Relaxed crystal structures

LaAuSn (P-62m), no spin, relaxed in r2SCAN:
{"group": "P-62m", "cell": {"a": 7.751, "c": 4.485}, "sites": [["La", "3f", 0.6001, 0, 0], ["Sn", "3g", 0.2605, 0, 0.5], ["Au", "2d", "1/3", "2/3", 0.5], ["Au", "1a", 0, 0, 0]]}

LaAuSn (P-6m2), no spin, relaxed in r2SCAN:
{"group": "P-6m2", "cell": {"a": 4.715, "c": 4.162}, "sites": [["La", "1a", 0, 0, 0], ["Au", "1d", "1/3", "2/3", 0.5], ["Sn", "1f", "2/3", "1/3", 0.5]]}

LaAuSn (P-6m2), relaxed in r2SCAN:
{"group": "P-6m2", "cell": {"a": 4.743, "c": 8.124}, "sites": [["La", "1a", 0, 0, 0], ["La", "1b", 0, 0, 0.5], ["Au", "2h", "1/3", "2/3", 0.2087], ["Sn", "2i", "2/3", "1/3", 0.2689]]}

LaAuGe (P-6m2), no spin, relaxed in r2SCAN:
{"group": "P-6m2", "cell": {"a": 4.435, "c": 4.251}, "sites": [["La", "1a", 0, 0, 0], ["Au", "1d", "1/3", "2/3", 0.5], ["Ge", "1f", "2/3", "1/3", 0.5]]}

GdAuSn (Pnma), relaxed in r2SCAN:
{"group": "Pnma", "cell": {"a": 7.371, "b": 4.685, "c": 8.179}, "sites": [["Gd", "4c", 0.0021, 0.25, 0.7113], ["Au", "4c", 0.3063, 0.25, 0.4157], ["Sn", "4c", 0.2096, 0.25, 0.0901]]}
